Relaxed structures from a DFT study of CO adsorbed on bare monoclinic HfO2(-111)

They can include metastable forms and reference structures, such as a clean host or a free molecule. Learned potentials proposed many of the starting structures, and made any amorphous part.

A slab (CHf36O73), relaxed in r2SCAN+rVV10 with the first 36 atoms held:
110
Lattice="11.8704 0 0 -4.9449 11.0328 0 0 0 26" pbc="T T F"
O 7.925 3.174 5
O 2.319 6.852 5
O -3.286 10.529 5
O 10.59 0.415 5.448
O 4.985 4.093 5.448
O -0.62 7.771 5.448
O 4.385 0.5 5.553
O -1.22 4.177 5.553
O 5.045 7.855 5.553
O 8.164 0.628 5.949
Hf 9.442 2.306 5.904
O 2.559 4.306 5.949
Hf 3.837 5.984 5.904
O -3.046 7.983 5.949
Hf -1.768 9.662 5.904
O 1.771 1.988 6.135
O 8.036 5.665 6.135
O 2.431 9.343 6.135
Hf 3.791 2.556 6.16
Hf -1.815 6.234 6.16
Hf 4.451 9.911 6.16
Hf 6.25 0.095 6.445
Hf 0.579 0.316 6.425
Hf 0.645 3.773 6.445
Hf 6.844 3.994 6.425
Hf 6.91 7.45 6.445
Hf 1.239 7.671 6.425
O 5.826 2.099 6.943
O 0.221 5.776 6.943
O 6.486 9.454 6.943
O -0.571 2.208 7.154
O 5.695 5.886 7.154
O 0.089 9.564 7.154
O 8.513 3.061 7.492
O 2.908 6.738 7.492
O -2.697 10.416 7.492
O 3.739 2.896 8.13
O -1.87 6.574 8.132
O 4.397 10.247 8.131
O 6.637 0.182 8.496
O 1.03 3.859 8.497
O 7.3 7.536 8.499
O 0.225 0.261 8.735
O 6.492 3.942 8.734
O 0.886 7.62 8.733
Hf 5.487 2.024 9.032
Hf -0.126 5.706 9.04
Hf 6.149 9.376 9.032
O 4.213 0.433 9.19
O -1.393 4.106 9.194
O 4.874 7.786 9.194
Hf -0.287 2.241 9.271
Hf 5.981 5.92 9.274
Hf 0.372 9.595 9.273
Hf 8.539 3.539 9.5
Hf 2.935 7.217 9.498
Hf -2.672 10.896 9.498
O 9.642 1.669 9.577
O 4.041 5.348 9.579
O -1.566 9.029 9.583
Hf 8.372 0.077 9.74
Hf 2.766 3.755 9.737
Hf -2.826 7.426 9.757
O 1.761 1.841 10.036
O 2.42 9.194 10.044
O 8.026 5.517 10.051
O 7.219 1.917 10.278
O 1.619 5.596 10.273
O -3.988 9.27 10.281
O 4.514 2.88 10.645
O 5.173 10.236 10.646
O -1.092 6.553 10.652
O -0.26 2.722 11.28
O 6.006 6.406 11.282
O 0.403 10.095 11.278
O 8.822 3.566 11.617
O 3.224 7.251 11.618
O -2.392 10.937 11.615
O 8.031 0.005 11.832
O 2.426 3.681 11.827
O -3.169 7.362 11.856
Hf 1.408 1.789 12.344
Hf 7.607 2.007 12.328
Hf 7.672 5.463 12.347
Hf 2.002 5.684 12.318
Hf 2.067 9.143 12.339
Hf -3.612 9.372 12.328
O 0.21 0.12 12.631
Hf 4.461 3.227 12.614
O 6.479 3.794 12.629
O 0.879 7.471 12.594
Hf 5.117 10.579 12.615
Hf -1.149 6.895 12.668
O 5.698 1.478 12.85
O 0.093 5.151 12.842
O 6.349 8.835 12.842
Hf -1.192 3.469 12.869
Hf 5.074 7.154 12.87
Hf -0.536 10.839 12.864
O 9.47 1.603 13.226
O 3.863 5.281 13.223
O -1.76 9.005 13.239
O 3.267 1.69 13.325
O -2.348 5.337 13.331
O 3.919 9.043 13.329
O 0.327 2.602 13.774
O 6.589 6.28 13.775
O 0.966 9.935 13.775
C -0.61 7.313 15.078
O -0.336 7.638 16.116

A slab (CHf36O73), relaxed in r2SCAN+rVV10 with the first 36 atoms held:
110
Lattice="11.8704 0 0 -4.9449 11.0328 0 0 0 26" pbc="T T F"
O 7.925 3.174 5
O 2.319 6.852 5
O -3.286 10.529 5
O 10.59 0.415 5.448
O 4.985 4.093 5.448
O -0.62 7.771 5.448
O 4.385 0.5 5.553
O -1.22 4.177 5.553
O 5.045 7.855 5.553
O 8.164 0.628 5.949
Hf 9.442 2.306 5.904
O 2.559 4.306 5.949
Hf 3.837 5.984 5.904
O -3.046 7.983 5.949
Hf -1.768 9.662 5.904
O 1.771 1.988 6.135
O 8.036 5.665 6.135
O 2.431 9.343 6.135
Hf 3.791 2.556 6.16
Hf -1.815 6.234 6.16
Hf 4.451 9.911 6.16
Hf 6.25 0.095 6.445
Hf 0.579 0.316 6.425
Hf 0.645 3.773 6.445
Hf 6.844 3.994 6.425
Hf 6.91 7.45 6.445
Hf 1.239 7.671 6.425
O 5.826 2.099 6.943
O 0.221 5.776 6.943
O 6.486 9.454 6.943
O -0.571 2.208 7.154
O 5.695 5.886 7.154
O 0.089 9.564 7.154
O 8.513 3.061 7.492
O 2.908 6.738 7.492
O -2.697 10.416 7.492
O 3.734 2.89 8.132
O -1.873 6.561 8.128
O 4.393 10.236 8.134
O 6.636 0.175 8.499
O 1.029 3.853 8.497
O 7.291 7.537 8.495
O 0.227 0.261 8.732
O 6.491 3.938 8.733
O 0.887 7.617 8.729
Hf 5.484 2.023 9.031
Hf -0.113 5.7 9.036
Hf 6.143 9.375 9.034
O 4.22 0.429 9.215
O -1.383 4.105 9.231
O 4.874 7.783 9.221
Hf -0.287 2.231 9.274
Hf 5.98 5.913 9.272
Hf 0.373 9.589 9.275
Hf 8.539 3.533 9.497
Hf 2.927 7.202 9.507
Hf -2.672 10.895 9.498
O 9.633 1.664 9.555
O 4.041 5.345 9.574
O -1.576 9.034 9.559
Hf 8.37 0.069 9.745
Hf 2.761 3.76 9.75
Hf -2.841 7.436 9.734
O 1.766 1.841 10.048
O 8.033 5.512 10.04
O 2.421 9.181 10.053
O 7.22 1.913 10.279
O 1.618 5.594 10.279
O -3.991 9.276 10.28
O 4.518 2.891 10.639
O -1.085 6.61 10.617
O 5.185 10.253 10.648
O -0.291 2.615 11.294
O 6.014 6.381 11.282
O 0.382 10.018 11.297
O 8.82 3.56 11.62
O 3.192 7.225 11.646
O -2.398 10.927 11.622
O 2.423 3.673 11.844
O -3.178 7.352 11.829
O 3.08 11.017 11.835
Hf 7.608 1.989 12.33
Hf -3.602 9.36 12.334
Hf 1.408 1.775 12.357
Hf 7.676 5.452 12.353
Hf 2.001 5.665 12.387
Hf 2.061 9.117 12.364
Hf 4.476 3.208 12.606
O 0.016 5.116 12.619
Hf -1.156 6.884 12.591
Hf 5.122 10.567 12.62
O 0.225 0.106 12.709
O 6.496 3.773 12.659
O 0.873 7.434 12.733
O 5.693 1.452 12.808
Hf -1.208 3.458 12.848
O 6.35 8.82 12.807
Hf 5.085 7.138 12.862
Hf -0.536 10.811 12.877
O 9.465 1.584 13.232
O 3.948 5.247 13.188
O -1.747 8.96 13.229
O 3.27 1.677 13.338
O -2.343 5.359 13.344
O 3.928 9.028 13.33
O 0.349 2.667 13.779
O 6.605 6.286 13.776
O 0.987 9.956 13.785
C 1.707 5.14 14.815
O 1.594 4.886 15.902

A slab (CHf36O73), relaxed in r2SCAN+rVV10 with the first 36 atoms held:
110
Lattice="11.8704 0 0 -4.9449 11.0328 0 0 0 26" pbc="T T F"
O 7.925 3.174 5
O 2.319 6.852 5
O -3.286 10.529 5
O 10.59 0.415 5.448
O 4.985 4.093 5.448
O -0.62 7.771 5.448
O 4.385 0.5 5.553
O -1.22 4.177 5.553
O 5.045 7.855 5.553
O 8.164 0.628 5.949
Hf 9.442 2.306 5.904
O 2.559 4.306 5.949
Hf 3.837 5.984 5.904
O -3.046 7.983 5.949
Hf -1.768 9.662 5.904
O 1.771 1.988 6.135
O 8.036 5.665 6.135
O 2.431 9.343 6.135
Hf 3.791 2.556 6.16
Hf -1.815 6.234 6.16
Hf 4.451 9.911 6.16
Hf 6.25 0.095 6.445
Hf 0.579 0.316 6.425
Hf 0.645 3.773 6.445
Hf 6.844 3.994 6.425
Hf 6.91 7.45 6.445
Hf 1.239 7.671 6.425
O 5.826 2.099 6.943
O 0.221 5.776 6.943
O 6.486 9.454 6.943
O -0.571 2.208 7.154
O 5.695 5.886 7.154
O 0.089 9.564 7.154
O 8.513 3.061 7.492
O 2.908 6.738 7.492
O -2.697 10.416 7.492
O 3.732 2.883 8.128
O -1.872 6.558 8.134
O 4.394 10.245 8.132
O 6.635 0.175 8.497
O 1.026 3.859 8.495
O 7.296 7.53 8.499
O 0.226 0.26 8.733
O 6.491 3.94 8.729
O 0.887 7.616 8.731
Hf 5.492 2.022 9.036
Hf -0.122 5.697 9.034
Hf 6.145 9.378 9.031
O 4.222 0.428 9.231
O -1.391 4.105 9.221
O 4.88 7.784 9.215
Hf -0.285 2.236 9.272
Hf 5.978 5.911 9.276
Hf 0.373 9.586 9.274
Hf 8.532 3.524 9.507
Hf 2.933 7.217 9.498
Hf -2.671 10.888 9.498
O 9.646 1.667 9.573
O 4.029 5.356 9.558
O -1.577 9.019 9.554
Hf 8.366 0.082 9.749
Hf 2.764 3.759 9.734
Hf -2.84 7.424 9.745
O 1.767 1.834 10.04
O 2.426 9.196 10.049
O 8.027 5.503 10.054
O 7.223 1.916 10.278
O 1.614 5.598 10.28
O -3.99 9.268 10.279
O 4.52 2.933 10.617
O -1.08 6.576 10.648
O 5.178 10.246 10.639
O -0.252 2.702 11.282
O 5.987 6.34 11.298
O 0.368 9.969 11.294
O 8.797 3.547 11.646
O 3.208 7.249 11.622
O -2.389 10.915 11.62
O 2.427 3.674 11.828
O -3.185 7.339 11.834
O 3.083 11.028 11.845
Hf 2.003 5.682 12.334
Hf -3.602 9.344 12.33
Hf 1.41 1.775 12.353
Hf 7.607 1.987 12.387
Hf 7.667 5.439 12.364
Hf 2.068 9.129 12.357
O 5.62 1.437 12.616
Hf 4.449 3.206 12.591
Hf -1.143 6.889 12.62
Hf 5.136 10.562 12.607
O 0.231 0.096 12.659
O 6.478 3.756 12.734
O 0.886 7.461 12.71
O 0.085 5.141 12.806
O 6.353 8.807 12.807
Hf -0.547 10.813 12.848
Hf -1.18 3.46 12.862
Hf 5.069 7.133 12.878
O 9.552 1.57 13.189
O 3.858 5.282 13.229
O -1.745 8.939 13.232
O 3.263 1.682 13.344
O -2.337 5.351 13.33
O 3.93 9.032 13.338
O 0.34 2.608 13.776
O 6.593 6.279 13.785
O 1.009 10.022 13.78
C 7.295 1.443 14.812
O 7.165 1.183 15.895
